Relaxed structures from a DFT study of Nd in place of Al at the 180° domain wall on (10-10) in wurtzite AlN

They can include metastable forms and reference structures, such as a clean host or a free molecule. Learned potentials proposed many of the starting structures, and made any amorphous part.

The defect with the wall at one place (Al107N108Nd), relaxed in r2SCAN+rVV10:
216
Lattice="9.9454 0 0 0 9.3111 0 -0.0006 1.5534 24.2525" pbc="T T T"
N 2.711 2.241 0.947
N 2.711 8.45 0.947
Al 4.63 2.241 0.954
N 7.683 2.242 0.954
Al 9.601 2.24 0.962
N 2.712 5.346 0.953
Al 4.631 5.346 0.96
N 7.679 5.346 0.965
Al 9.598 5.346 0.981
Al 4.63 8.45 0.954
N 7.683 8.449 0.954
Al 9.601 8.451 0.963
N 0.242 0.69 1.824
Al 2.128 0.69 1.808
N 5.213 0.69 1.819
Al 7.1 0.69 1.81
N 0.242 3.79 1.828
Al 2.128 3.792 1.809
N 5.212 3.792 1.821
Al 7.098 3.792 1.814
N 0.242 6.901 1.828
Al 2.128 6.899 1.809
N 5.212 6.899 1.821
Al 7.098 6.899 1.815
N 2.721 0.691 3.604
Al 4.615 0.691 3.612
N 7.692 0.691 3.607
Al 9.588 0.691 3.614
N 2.72 3.793 3.606
Al 4.615 3.793 3.614
N 7.692 3.792 3.61
Al 9.588 3.791 3.617
N 2.72 6.898 3.606
Al 4.615 6.898 3.614
N 7.692 6.899 3.61
Al 9.588 6.9 3.617
N 0.234 2.241 4.5
Al 2.129 2.241 4.491
N 5.206 2.241 4.498
Al 7.101 2.241 4.493
N 0.234 5.345 4.495
Al 2.129 5.345 4.489
N 5.207 5.345 4.496
Al 7.101 5.345 4.491
N 0.234 8.452 4.497
Al 2.129 8.451 4.489
N 5.207 8.451 4.497
Al 7.101 8.451 4.492
N 2.728 2.242 6.284
Al 4.614 2.242 6.295
N 7.7 2.242 6.286
Al 9.587 2.242 6.294
N 2.729 5.344 6.28
Al 4.614 5.345 6.292
N 7.7 5.345 6.283
Al 9.586 5.345 6.29
N 2.729 8.452 6.281
Al 4.614 8.451 6.292
N 7.7 8.451 6.284
Al 9.586 8.451 6.29
N 0.226 0.69 7.148
Al 2.144 0.69 7.146
Al 7.115 0.69 7.149
N 0.226 3.795 7.147
Al 2.144 3.794 7.146
Al 7.115 3.794 7.148
N 0.229 6.898 7.136
Al 2.148 6.898 7.14
N 5.194 6.898 7.148
Al 7.113 6.898 7.143
N 5.196 0.691 7.154
N 5.196 3.794 7.153
Al 0.32 0.689 9.021
N 2.24 0.69 9.024
Al 5.294 0.69 9.03
N 7.212 0.69 9.024
Al 0.32 3.796 9.021
N 2.24 3.795 9.023
Al 5.294 3.795 9.029
N 7.212 3.795 9.023
Al 0.323 6.898 9.005
N 2.242 6.898 9.016
Al 5.293 6.898 9.024
N 7.209 6.898 9.015
Al 2.822 2.243 9.883
N 4.71 2.243 9.895
Al 7.794 2.243 9.881
N 9.68 2.243 9.875
Al 2.825 5.348 9.88
N 4.709 5.348 9.891
Al 7.794 5.35 9.876
N 9.681 5.356 9.869
Al 2.825 8.447 9.88
N 4.709 8.448 9.891
Al 7.794 8.446 9.876
N 9.681 8.44 9.87
Al 0.331 2.243 11.663
N 2.227 2.243 11.68
Al 5.309 2.243 11.688
N 7.205 2.243 11.682
Al 0.341 5.368 11.652
N 2.235 5.353 11.678
Al 5.307 5.351 11.682
N 7.199 5.354 11.669
Al 0.341 8.429 11.652
N 2.235 8.443 11.679
Al 5.307 8.446 11.682
N 7.199 8.442 11.67
N 9.691 3.826 12.5
N 9.691 9.97 12.5
Al 2.816 3.796 12.567
N 4.71 3.799 12.568
Al 7.796 3.806 12.557
Al 2.821 6.898 12.582
N 4.718 6.898 12.583
Al 7.788 6.898 12.572
N 9.691 6.898 12.576
Al 2.816 10 12.567
N 4.71 9.997 12.568
Al 7.796 9.991 12.557
Al 0.324 3.815 14.275
N 7.189 3.834 14.342
Al 0.324 9.981 14.275
N 7.189 9.963 14.342
N 2.234 3.783 14.374
Al 5.317 3.822 14.351
Al 0.332 6.898 14.373
N 2.227 6.898 14.378
Al 5.308 6.898 14.375
N 7.211 6.898 14.368
N 2.234 10.013 14.374
Al 5.317 9.975 14.351
N 9.562 2.243 14.923
Al 2.933 2.243 15.235
N 4.814 2.243 15.233
Al 7.722 2.243 15.186
Al 2.811 5.343 15.275
N 4.707 5.349 15.274
Al 7.796 5.349 15.27
N 9.704 5.331 15.279
N 4.707 8.447 15.274
Al 7.796 8.447 15.27
Al 2.811 8.454 15.275
N 9.704 8.465 15.279
Nd 0.322 2.243 17.043
N 2.604 2.243 17.067
Al 5.31 2.243 17.069
N 7.28 2.243 17.062
N 2.238 5.332 17.078
Al 0.331 5.394 17.097
Al 5.318 5.371 17.061
N 7.192 5.376 17.051
Al 0.331 8.403 17.097
Al 5.318 8.426 17.061
N 7.192 8.421 17.051
N 2.238 8.465 17.078
Al 2.935 3.822 17.99
N 4.816 3.825 17.994
Al 7.728 3.852 18.011
Al 2.816 6.899 17.977
N 4.708 6.899 17.977
Al 7.806 6.899 17.972
N 9.698 6.899 17.991
Al 7.728 9.945 18.011
Al 2.935 9.975 17.99
N 4.816 9.972 17.994
N 9.573 4.046 18.139
N 9.573 9.752 18.139
N 2.239 3.799 19.756
Al 5.318 3.801 19.804
N 7.194 3.798 19.815
Al 0.327 3.851 19.835
Al 0.327 6.899 19.793
N 2.229 6.899 19.77
Al 5.308 6.899 19.771
N 7.211 6.899 19.768
Al 0.327 9.947 19.835
N 2.239 9.998 19.756
Al 5.318 9.996 19.804
N 7.194 9.999 19.815
Al 2.818 2.243 20.657
N 4.71 2.243 20.671
Al 7.804 2.243 20.673
N 9.706 2.243 20.668
Al 2.824 5.352 20.668
N 4.716 5.355 20.677
Al 7.804 5.354 20.682
N 9.695 5.378 20.738
Al 2.824 8.445 20.668
N 4.716 8.443 20.677
Al 7.804 8.443 20.682
N 9.695 8.42 20.738
Al 0.339 2.243 22.477
N 2.226 2.243 22.453
Al 5.313 2.243 22.469
N 7.202 2.243 22.466
N 2.231 5.348 22.463
Al 0.344 5.358 22.509
Al 5.311 5.351 22.475
N 7.197 5.352 22.472
Al 0.344 8.44 22.509
N 2.231 8.45 22.464
Al 5.311 8.447 22.475
N 7.197 8.445 22.472
Al 2.813 3.793 23.323
N 4.731 3.794 23.33
Al 7.783 3.797 23.33
N 9.704 3.793 23.341
Al 2.816 6.899 23.33
N 4.73 6.899 23.338
Al 7.785 6.899 23.342
Al 2.813 10.004 23.323
N 4.731 10.003 23.33
Al 7.783 10.001 23.33
N 9.704 10.005 23.341
N 9.706 6.899 23.372

The defect with the wall at one place (Al107N108Nd), relaxed in r2SCAN+rVV10:
216
Lattice="9.9454 0 0 0 9.3111 0 -0.0006 1.5534 24.2525" pbc="T T T"
N 2.731 2.241 0.924
Al 4.647 2.241 0.932
N 7.698 2.241 0.924
Al 9.617 2.241 0.913
N 2.729 5.344 0.932
Al 4.647 5.345 0.938
N 7.7 5.344 0.932
Al 9.62 5.343 0.929
N 2.729 8.449 0.931
Al 4.646 8.449 0.937
N 7.7 8.449 0.931
Al 9.62 8.451 0.929
N 0.259 0.699 1.777
Al 2.146 0.693 1.784
N 5.231 0.691 1.799
Al 7.115 0.692 1.788
N 0.259 3.783 1.778
Al 2.146 3.789 1.784
N 5.231 3.791 1.799
Al 7.116 3.791 1.788
N 0.26 6.897 1.783
Al 2.146 6.897 1.789
N 5.231 6.897 1.803
Al 7.118 6.897 1.791
N 2.741 0.697 3.578
Al 4.633 0.694 3.59
N 7.705 0.697 3.587
Al 9.599 0.711 3.56
N 2.741 3.785 3.578
Al 4.633 3.789 3.59
N 7.705 3.786 3.587
Al 9.599 3.772 3.56
N 2.735 6.897 3.59
Al 4.631 6.897 3.596
N 7.713 6.897 3.588
Al 9.609 6.897 3.571
N 0.248 5.313 4.408
N 0.248 8.48 4.408
N 0.249 2.241 4.484
Al 2.151 2.241 4.48
N 5.222 2.241 4.492
Al 7.119 2.241 4.49
Al 2.144 5.334 4.465
N 5.23 5.34 4.476
Al 7.124 5.343 4.476
Al 2.144 8.46 4.465
N 5.23 8.453 4.476
Al 7.124 8.451 4.476
N 2.751 5.306 6.25
Al 9.615 5.325 6.183
N 2.751 8.488 6.25
Al 9.615 8.469 6.183
N 2.729 2.241 6.276
Al 4.632 2.241 6.283
N 7.713 2.241 6.286
Al 9.607 2.241 6.282
Al 4.623 5.318 6.259
N 7.706 5.357 6.282
N 7.706 8.437 6.282
Al 4.623 8.476 6.259
N 0.377 6.897 6.832
Al 2.218 6.897 7.095
N 5.125 6.897 7.141
Al 7.007 6.897 7.143
N 0.236 0.674 7.187
Al 2.143 0.693 7.178
N 5.232 0.693 7.182
Al 7.128 0.686 7.183
N 0.236 3.808 7.187
Al 2.143 3.79 7.178
N 5.232 3.79 7.182
Al 7.128 3.797 7.183
N 2.748 0.719 8.959
Al 4.622 0.715 8.97
N 7.701 0.675 8.986
Al 9.609 0.737 9.005
Al 9.609 3.747 9.005
N 2.748 3.765 8.959
Al 4.622 3.769 8.97
N 7.701 3.808 8.986
N 2.66 6.897 8.971
Al 4.629 6.897 8.977
N 7.336 6.897 8.976
Nd 9.618 6.897 8.952
N 0.241 2.242 9.899
Al 2.133 2.242 9.88
N 5.232 2.242 9.886
Al 7.124 2.242 9.886
Al 2.212 5.288 9.919
N 5.124 5.315 9.902
Al 7.005 5.319 9.898
Al 2.212 8.506 9.919
N 5.124 8.479 9.902
Al 7.005 8.476 9.898
N 0.366 5.094 10.048
N 0.366 8.7 10.048
N 2.728 2.242 11.677
Al 4.631 2.242 11.679
N 7.711 2.242 11.679
Al 9.613 2.242 11.702
N 2.746 5.342 11.723
Al 4.621 5.339 11.713
N 7.701 5.341 11.665
Al 9.613 5.29 11.744
N 2.746 8.453 11.724
Al 4.621 8.456 11.713
N 7.701 8.454 11.665
Al 9.613 8.505 11.744
N 0.245 3.763 12.646
Al 2.135 3.786 12.591
N 5.224 3.786 12.585
Al 7.116 3.788 12.576
N 0.234 6.897 12.576
Al 2.135 6.897 12.581
N 5.23 6.897 12.579
Al 7.122 6.897 12.565
N 0.245 10.032 12.646
Al 2.135 10.009 12.591
N 5.224 10.009 12.585
Al 7.116 10.007 12.576
N 2.743 3.788 14.38
Al 4.628 3.79 14.383
N 7.709 3.793 14.372
Al 9.595 3.783 14.418
N 2.738 6.897 14.374
Al 4.627 6.897 14.377
N 7.714 6.897 14.361
Al 9.6 6.897 14.385
N 2.743 10.007 14.38
Al 4.628 10.005 14.383
N 7.709 10.002 14.372
Al 9.595 10.012 14.418
N 5.21 2.242 15.246
Al 7.124 2.242 15.239
N 0.236 5.348 15.249
Al 2.157 5.344 15.239
N 5.209 5.346 15.238
Al 7.127 5.348 15.232
N 0.236 8.447 15.249
N 5.209 8.449 15.238
Al 7.127 8.447 15.231
Al 2.157 8.451 15.238
N 0.234 2.242 15.28
Al 2.154 2.242 15.25
Al 0.342 2.242 17.142
N 2.261 2.242 17.125
Al 5.309 2.242 17.121
N 7.229 2.242 17.114
Al 0.339 5.347 17.123
N 2.257 5.346 17.115
Al 5.31 5.346 17.115
N 7.229 5.347 17.108
Al 0.339 8.448 17.123
N 2.257 8.45 17.114
Al 5.31 8.449 17.115
N 7.229 8.449 17.108
Al 2.842 3.796 17.975
N 4.728 3.796 17.982
Al 7.812 3.795 17.97
N 9.698 3.798 17.989
Al 2.84 6.898 17.971
N 4.727 6.898 17.98
Al 7.812 6.898 17.968
N 9.698 6.898 17.985
Al 2.842 9.999 17.975
N 4.728 9.999 17.982
Al 7.812 10 17.97
N 9.698 9.997 17.989
Al 0.352 3.796 19.778
N 2.247 3.795 19.771
Al 5.325 3.795 19.774
N 7.22 3.795 19.767
Al 0.352 6.899 19.775
N 2.247 6.899 19.768
Al 5.325 6.898 19.773
N 7.219 6.899 19.765
Al 0.352 9.999 19.778
N 2.248 10 19.77
Al 5.325 10 19.774
N 7.219 10 19.767
Al 7.811 2.242 20.649
Al 7.811 5.347 20.65
Al 2.839 2.242 20.652
N 4.733 2.242 20.657
N 9.706 2.242 20.656
Al 2.839 5.347 20.652
N 4.733 5.347 20.657
N 9.706 5.348 20.657
Al 2.839 8.449 20.654
N 4.734 8.449 20.659
Al 7.811 8.449 20.651
N 9.706 8.448 20.66
N 2.24 2.242 22.444
N 7.211 2.241 22.441
N 2.24 5.347 22.444
N 7.211 5.348 22.441
N 2.24 8.45 22.446
N 7.212 8.45 22.444
Al 0.353 2.241 22.45
Al 5.326 2.241 22.453
Al 0.353 5.348 22.451
Al 5.326 5.348 22.453
Al 0.353 8.449 22.455
Al 5.326 8.45 22.455
Al 2.827 3.795 23.303
N 4.746 3.794 23.309
Al 7.792 3.794 23.3
N 9.71 3.794 23.297
Al 2.825 6.898 23.309
N 4.744 6.898 23.314
Al 7.795 6.898 23.307
N 9.714 6.897 23.309
Al 2.825 10.002 23.308
N 4.744 10.002 23.314
Al 7.795 10.002 23.306
N 9.714 10.002 23.308

The defect with the wall at one place (Al107N108Nd), relaxed in r2SCAN+rVV10:
216
Lattice="9.9454 0 0 0 9.3111 0 -0.0006 1.5534 24.2525" pbc="T T T"
N 2.715 2.241 0.935
Al 4.633 2.241 0.939
N 7.686 2.241 0.935
Al 9.605 2.241 0.937
N 2.715 5.347 0.935
Al 4.633 5.347 0.939
N 7.686 5.348 0.935
Al 9.605 5.348 0.937
N 2.715 8.449 0.938
Al 4.633 8.449 0.942
N 7.686 8.449 0.938
Al 9.605 8.449 0.942
N 0.245 0.691 1.801
Al 2.131 0.691 1.794
N 5.217 0.691 1.804
Al 7.104 0.69 1.795
N 0.246 3.794 1.79
Al 2.132 3.794 1.79
N 5.217 3.794 1.8
Al 7.102 3.794 1.788
N 0.245 6.897 1.802
Al 2.131 6.897 1.795
N 5.217 6.897 1.805
Al 7.103 6.898 1.795
N 2.724 0.691 3.592
Al 4.62 0.691 3.597
N 7.697 0.691 3.591
Al 9.593 0.692 3.593
N 2.727 3.794 3.585
Al 4.619 3.794 3.591
N 7.696 3.794 3.583
Al 9.59 3.794 3.576
N 2.724 6.897 3.592
Al 4.62 6.898 3.597
N 7.697 6.897 3.592
Al 9.593 6.897 3.593
Al 2.134 2.247 4.473
N 5.211 2.245 4.479
Al 7.105 2.245 4.47
N 0.239 2.252 4.462
N 0.239 5.336 4.462
Al 2.134 5.342 4.473
N 5.211 5.343 4.479
Al 7.105 5.343 4.47
N 0.235 8.45 4.472
Al 2.13 8.45 4.473
N 5.215 8.45 4.479
Al 7.111 8.45 4.478
Al 9.59 2.258 6.25
Al 9.59 5.33 6.25
N 7.703 2.248 6.262
N 2.737 2.254 6.268
Al 4.619 2.251 6.274
N 2.737 5.335 6.268
Al 4.619 5.337 6.274
N 7.703 5.341 6.263
N 2.738 8.45 6.264
Al 4.62 8.45 6.272
N 7.704 8.45 6.279
Al 9.595 8.45 6.275
N 0.259 0.719 7.066
Al 2.166 0.695 7.122
N 5.189 0.696 7.129
Al 7.111 0.701 7.127
N 0.22 3.794 7.146
Al 2.142 3.794 7.145
N 5.203 3.794 7.149
Al 7.122 3.794 7.142
N 0.259 6.87 7.066
Al 2.166 6.894 7.122
N 5.189 6.893 7.129
Al 7.111 6.888 7.127
Al 0.295 0.716 8.92
Al 0.295 6.873 8.92
N 2.232 0.679 9.018
Al 5.294 0.719 9.005
N 7.183 0.734 9.001
Al 0.311 3.795 9.029
N 2.226 3.795 9.029
Al 5.292 3.795 9.028
N 7.218 3.795 9.021
N 2.232 6.91 9.018
Al 5.294 6.87 9.005
N 7.183 6.855 9.001
N 9.538 8.45 9.518
Al 2.921 8.45 9.848
Al 7.715 8.45 9.799
Al 2.805 2.238 9.892
N 4.692 2.248 9.9
Al 7.791 2.247 9.894
N 9.688 2.227 9.907
N 4.692 5.341 9.9
Al 7.791 5.343 9.894
Al 2.805 5.351 9.892
N 9.688 5.363 9.907
N 4.793 8.45 9.857
Nd 0.311 8.45 11.649
N 2.232 2.228 11.702
Al 0.328 2.288 11.727
Al 5.312 2.267 11.691
N 7.185 2.272 11.679
Al 0.328 5.301 11.727
Al 5.312 5.322 11.691
N 7.185 5.318 11.679
N 2.232 5.361 11.702
N 2.589 8.45 11.69
Al 5.305 8.45 11.695
N 7.273 8.45 11.684
Al 2.808 3.795 12.601
N 4.701 3.795 12.602
Al 7.798 3.795 12.598
N 9.691 3.795 12.615
Al 7.722 6.843 12.634
Al 2.924 6.874 12.613
N 4.806 6.87 12.617
Al 2.924 10.027 12.613
N 4.806 10.031 12.617
Al 7.722 10.058 12.634
N 9.571 0.935 12.76
N 9.571 6.655 12.76
Al 0.323 3.795 14.416
N 2.223 3.795 14.395
Al 5.304 3.795 14.394
N 7.205 3.795 14.394
N 2.234 6.895 14.382
Al 5.314 6.893 14.426
N 7.188 6.896 14.438
N 2.234 10.006 14.382
Al 5.314 10.008 14.426
N 7.189 10.005 14.438
Al 0.324 6.845 14.457
Al 0.324 10.056 14.457
Al 2.816 2.249 15.298
N 4.71 2.251 15.301
Al 7.796 2.25 15.311
Al 2.816 5.341 15.298
N 4.71 5.339 15.301
Al 7.796 5.34 15.311
Al 2.81 8.45 15.288
N 4.705 8.45 15.295
Al 7.796 8.451 15.302
N 9.7 8.45 15.293
N 9.689 2.273 15.359
N 9.689 5.317 15.359
N 2.233 2.244 17.092
Al 5.304 2.247 17.091
N 7.199 2.248 17.098
Al 0.336 2.255 17.125
Al 0.336 5.336 17.125
N 2.233 5.346 17.092
Al 5.304 5.344 17.092
N 7.199 5.343 17.098
Al 0.332 8.451 17.094
N 2.229 8.451 17.082
Al 5.306 8.451 17.086
N 7.205 8.451 17.093
Al 2.824 3.795 17.987
N 4.717 3.795 17.987
Al 7.792 3.795 17.994
N 9.688 3.795 18.018
Al 2.822 6.9 17.98
N 4.717 6.9 17.98
Al 7.792 6.897 17.984
N 9.69 6.901 17.99
Al 2.822 10.001 17.979
N 4.717 10.002 17.979
Al 7.792 10.004 17.983
N 9.69 10.001 17.99
Al 0.335 3.795 19.795
N 2.233 3.795 19.777
Al 5.306 3.795 19.777
N 7.202 3.795 19.781
Al 0.333 6.901 19.779
N 2.232 6.9 19.771
Al 5.306 6.899 19.771
N 7.204 6.899 19.774
Al 0.333 10.001 19.778
N 2.232 10.002 19.77
Al 5.306 10.002 19.771
N 7.204 10.003 19.773
Al 2.825 2.242 20.659
N 4.718 2.242 20.664
Al 7.797 2.242 20.662
N 9.691 2.239 20.672
Al 2.825 5.349 20.659
N 4.718 5.349 20.664
Al 7.797 5.348 20.662
N 9.691 5.351 20.672
Al 2.825 8.451 20.658
N 4.719 8.451 20.662
Al 7.797 8.451 20.659
N 9.691 8.451 20.668
N 2.226 8.452 22.449
N 7.198 8.452 22.45
Al 0.339 2.241 22.463
N 2.226 2.242 22.451
Al 5.311 2.243 22.459
N 7.197 2.242 22.452
Al 0.339 5.349 22.464
N 2.226 5.348 22.451
Al 5.311 5.348 22.459
N 7.197 5.348 22.452
Al 0.339 8.452 22.461
Al 5.311 8.451 22.458
Al 2.811 3.795 23.312
N 4.729 3.795 23.316
Al 7.782 3.795 23.312
N 9.701 3.795 23.316
Al 2.811 6.9 23.312
N 4.729 6.9 23.317
Al 7.782 6.9 23.313
N 9.701 6.901 23.317
Al 2.811 10.002 23.314
N 4.729 10.002 23.319
Al 7.783 10.002 23.315
N 9.702 10.002 23.32

The defect with the wall at one place (Al107N108Nd), relaxed in r2SCAN+rVV10:
216
Lattice="9.9454 0 0 0 9.3111 0 -0.0006 1.5534 24.2525" pbc="T T T"
N 2.717 2.241 0.933
Al 4.635 2.241 0.939
N 7.689 2.241 0.936
Al 9.608 2.24 0.934
N 2.717 5.347 0.933
Al 4.635 5.347 0.939
N 7.688 5.347 0.937
Al 9.607 5.348 0.935
N 2.717 8.449 0.936
Al 4.636 8.449 0.941
N 7.689 8.449 0.939
Al 9.608 8.449 0.94
N 0.25 0.691 1.797
Al 2.136 0.69 1.793
N 5.222 0.69 1.804
Al 7.108 0.69 1.797
N 0.25 3.794 1.786
Al 2.136 3.794 1.788
N 5.221 3.794 1.8
Al 7.106 3.794 1.791
N 0.25 6.897 1.798
Al 2.136 6.897 1.794
N 5.222 6.897 1.804
Al 7.108 6.897 1.797
N 2.733 0.691 3.588
Al 4.627 0.691 3.596
N 7.705 0.691 3.592
Al 9.6 0.693 3.587
N 2.735 3.794 3.579
Al 4.627 3.794 3.592
N 7.702 3.794 3.585
Al 9.596 3.794 3.569
N 2.733 6.897 3.588
Al 4.627 6.897 3.597
N 7.705 6.897 3.592
Al 9.6 6.895 3.588
Al 2.147 2.247 4.472
N 5.22 2.243 4.481
Al 7.115 2.244 4.478
N 0.248 2.254 4.455
N 0.248 5.334 4.455
Al 2.147 5.341 4.472
N 5.22 5.345 4.481
Al 7.115 5.344 4.478
N 0.25 8.45 4.461
Al 2.147 8.45 4.474
N 5.222 8.45 4.483
Al 7.121 8.45 4.482
Al 9.602 2.266 6.237
Al 9.602 5.322 6.238
Al 4.638 2.245 6.274
N 7.706 2.249 6.27
N 2.743 2.252 6.26
N 2.743 5.336 6.261
Al 4.638 5.343 6.274
N 7.706 5.339 6.271
N 2.739 8.45 6.268
Al 4.638 8.45 6.275
N 7.719 8.45 6.275
Al 9.619 8.45 6.251
N 0.257 0.727 7.083
Al 2.15 0.701 7.139
N 0.257 6.861 7.083
Al 2.149 6.887 7.139
N 5.235 0.691 7.163
Al 7.125 0.692 7.158
N 0.248 3.794 7.169
Al 2.146 3.794 7.161
N 5.222 3.794 7.174
Al 7.116 3.794 7.17
N 5.235 6.898 7.163
Al 7.125 6.896 7.158
N 2.778 0.721 8.922
Al 9.621 0.719 8.859
N 2.778 6.868 8.922
Al 9.621 6.869 8.859
Al 4.652 0.701 8.959
N 7.726 0.695 8.961
N 2.73 3.794 8.964
Al 4.619 3.794 8.967
N 7.719 3.794 8.966
Al 9.606 3.794 8.974
Al 4.652 6.888 8.959
N 7.726 6.894 8.961
N 0.361 8.45 9.474
Al 2.242 8.45 9.74
N 0.235 2.225 9.845
Al 2.161 2.234 9.831
N 5.206 2.248 9.835
Al 7.127 2.247 9.841
N 5.206 5.341 9.835
Al 7.127 5.342 9.841
N 0.235 5.364 9.845
Al 2.161 5.355 9.831
N 5.234 8.45 9.837
Al 7.133 8.45 9.828
N 2.473 8.45 11.618
N 2.248 2.237 11.715
Al 0.324 2.296 11.744
Al 5.283 2.264 11.716
N 7.176 2.274 11.716
Al 0.323 5.293 11.745
Al 5.283 5.325 11.716
N 7.176 5.315 11.716
N 2.248 5.352 11.715
Nd 0.114 8.45 11.693
Al 5.276 8.45 11.72
N 7.295 8.45 11.743
Al 2.809 3.795 12.596
N 4.688 3.795 12.606
Al 7.8 3.795 12.598
N 9.682 3.794 12.613
Al 2.872 6.896 12.572
N 4.759 6.883 12.614
Al 2.872 10.005 12.572
N 4.759 10.018 12.614
Al 7.703 6.813 12.667
Al 7.702 10.088 12.667
N 9.544 0.985 12.79
N 9.545 6.604 12.791
Al 0.309 3.795 14.419
N 2.208 3.795 14.391
Al 5.296 3.795 14.4
N 7.197 3.795 14.399
N 2.218 6.898 14.371
Al 5.28 6.894 14.429
N 2.218 10.003 14.37
Al 5.28 10.007 14.429
Al 0.314 6.837 14.47
N 7.156 6.892 14.455
N 7.156 10.009 14.455
Al 0.314 10.064 14.47
Al 2.799 2.248 15.289
N 4.693 2.252 15.3
Al 7.781 2.253 15.321
Al 2.799 5.342 15.289
N 4.693 5.337 15.3
Al 7.781 5.337 15.321
Al 2.79 8.45 15.283
N 4.683 8.45 15.3
Al 7.772 8.45 15.308
N 9.679 8.45 15.288
N 9.675 2.277 15.371
N 9.675 5.313 15.371
N 2.222 2.244 17.089
Al 5.29 2.246 17.093
N 7.185 2.249 17.106
Al 0.326 2.256 17.132
Al 0.326 5.333 17.132
N 2.222 5.346 17.089
Al 5.29 5.343 17.093
N 7.185 5.341 17.106
Al 0.317 8.45 17.094
N 2.213 8.45 17.079
Al 5.292 8.45 17.088
N 7.191 8.45 17.099
Al 2.813 3.795 17.984
N 4.705 3.795 17.988
Al 7.781 3.795 18
N 9.677 3.795 18.026
Al 2.809 6.901 17.977
N 4.705 6.9 17.981
Al 7.78 6.897 17.988
N 9.678 6.901 17.992
Al 2.809 10 17.977
N 4.705 10.001 17.98
Al 7.78 10.004 17.987
N 9.678 10 17.991
Al 0.328 3.795 19.799
N 2.226 3.795 19.776
Al 5.298 3.795 19.778
N 7.193 3.795 19.787
Al 0.325 6.901 19.78
N 2.224 6.9 19.77
Al 5.298 6.899 19.772
N 7.196 6.899 19.777
Al 0.326 10 19.779
N 2.224 10.002 19.769
Al 5.298 10.002 19.772
N 7.195 10.003 19.777
Al 2.819 2.241 20.659
N 4.712 2.241 20.664
Al 7.791 2.242 20.665
N 9.685 2.238 20.673
Al 2.819 5.349 20.659
N 4.712 5.349 20.664
Al 7.791 5.348 20.665
N 9.685 5.351 20.673
Al 2.819 8.451 20.657
N 4.712 8.451 20.662
Al 7.79 8.451 20.661
N 9.684 8.451 20.669
N 2.223 8.451 22.449
Al 0.337 2.241 22.464
N 2.223 2.242 22.45
Al 5.309 2.242 22.459
N 7.194 2.242 22.455
Al 0.337 5.349 22.464
N 2.223 5.348 22.451
Al 5.309 5.348 22.459
N 7.194 5.348 22.454
Al 0.336 8.451 22.46
Al 5.309 8.451 22.457
N 7.194 8.451 22.452
Al 2.811 3.795 23.311
N 4.729 3.795 23.316
Al 7.78 3.795 23.314
N 9.699 3.795 23.314
Al 2.811 6.9 23.312
N 4.729 6.9 23.316
Al 7.78 6.9 23.314
N 9.699 6.901 23.316
Al 2.81 10.002 23.314
N 4.728 10.002 23.318
Al 7.781 10.002 23.316
N 9.7 10.001 23.32
